Relaxed structures: Ru2Si on Si(001), with segregated As

The contact is strained to fit the semiconductor's face, in one or more orientations, and the learned potential PET-MAD chose the terminations. DFT then relaxed each cell, with the semiconductor's middle held.

A periodic cell with two interfaces (As2Ru38Si85), relaxed in r2SCAN:
125
Lattice="7.6929 0 0 0 7.6929 0 -1.3122 2.8835 34.8629" pbc="T T T"
Si 0 1.923 0.68
Si 3.846 1.923 0.68
Si 0 5.77 0.68
Si 3.846 5.77 0.68
Si 1.923 1.923 2.04
Si 5.77 1.923 2.04
Si 1.923 5.77 2.04
Si 5.77 5.77 2.04
Si 1.923 3.846 3.4
Si 5.77 3.846 3.4
Si 1.923 7.693 3.4
Si 5.77 7.693 3.4
Si 0 3.846 4.76
Si 3.846 3.846 4.76
Si 0 7.693 4.76
Si 3.846 7.693 4.76
Si 0.032 1.917 6.146
Si 3.824 1.913 6.113
Si 0.033 5.776 6.146
Si 3.825 5.78 6.114
Si 5.752 1.842 7.446
Si 5.754 5.848 7.447
Si 1.956 1.946 7.546
Si 1.957 5.744 7.546
As 5.729 3.844 8.749
Si 2.197 7.692 8.861
Si 1.816 3.845 8.956
Si 5.877 7.693 8.998
Si 3.905 3.843 10.324
Si 0.041 1.332 10.407
Ru -0.196 3.844 10.365
Si 0.049 6.344 10.415
Si 4.1 7.691 10.588
Ru 1.783 7.69 11.175
Si 1.87 3.842 11.562
Si 6.144 2.244 11.897
Si 6.141 5.44 11.895
Ru 3.728 2.035 12.017
Ru 3.728 5.65 12.017
Si 1.28 1.777 12.806
Si 1.283 5.908 12.807
Ru -0.472 7.688 12.754
Si 4.784 7.689 13.136
Ru -0.133 3.844 13.164
Si 4.68 3.842 13.421
Ru 2.532 7.689 13.906
Ru 2.402 3.842 13.992
Ru 5.67 1.899 14.229
Ru 5.67 5.786 14.228
Ru 0.63 1.894 15.073
Ru 0.631 5.79 15.074
Si 3.138 1.923 15.369
Si 3.141 5.762 15.366
Si 6.993 7.688 15.619
Si 7.075 3.842 15.701
Ru 4.497 3.843 15.892
Ru 4.48 7.69 15.881
Ru 1.87 7.69 16.632
Ru 1.854 3.845 16.672
Ru 6.2 1.908 16.898
Ru 6.197 5.774 16.899
Ru 3.594 1.936 17.768
Ru 3.594 5.75 17.766
Si 1.013 1.912 17.858
Si 1.012 5.774 17.862
Si 4.916 7.689 18.31
Si 4.904 3.842 18.378
Ru -0.252 3.843 18.501
Ru -0.243 7.689 18.514
Ru 2.345 3.844 19.328
Ru 2.361 7.687 19.304
Ru 5.706 1.907 19.576
Ru 5.707 5.774 19.576
Ru 0.669 1.923 20.39
Si 3.255 1.918 20.433
Ru 0.668 5.767 20.397
Si 3.26 5.766 20.435
Si -0.709 3.843 20.885
Si -0.684 7.692 20.911
Ru 4.455 3.839 21.203
Ru 4.467 7.689 21.203
Ru 1.936 3.845 21.995
Ru 1.948 7.696 21.978
Ru 6.257 1.928 22.26
Ru 6.254 5.767 22.265
Si 0.974 1.924 22.851
Si 0.969 5.775 22.857
Ru 3.664 5.756 23.426
Si 5.193 7.665 23.443
Si 5.194 3.826 23.453
Ru 3.693 9.6 23.489
Ru -0.152 3.842 23.917
Ru -0.153 7.705 23.898
Si 2.483 3.834 24.388
Si 2.475 7.685 24.373
Si 6.591 5.766 24.843
Si 6.532 9.606 24.84
Si 4.419 5.537 25.677
Si 4.442 9.192 25.803
Si 0.861 4.349 26.033
Si 0.843 8.164 26.019
As 4.399 3.323 27.311
Si 4.379 7.156 27.31
Si 0.646 2.518 27.377
Si 0.64 6.375 27.417
Si 6.392 2.876 28.717
Si 2.536 6.739 28.749
Si 6.34 6.728 28.683
Si 2.504 2.886 28.771
Si 2.534 4.807 30.103
Si 6.381 4.807 30.103
Si 2.534 8.653 30.103
Si 6.381 8.653 30.103
Si 0.611 4.807 31.463
Si 4.457 4.807 31.463
Si 0.611 8.653 31.463
Si 4.457 8.653 31.463
Si 0.611 2.883 32.823
Si 4.457 2.883 32.823
Si 0.611 6.73 32.823
Si 4.457 6.73 32.823
Si 2.534 2.883 34.183
Si 6.381 2.883 34.183
Si 2.534 6.73 34.183
Si 6.381 6.73 34.183
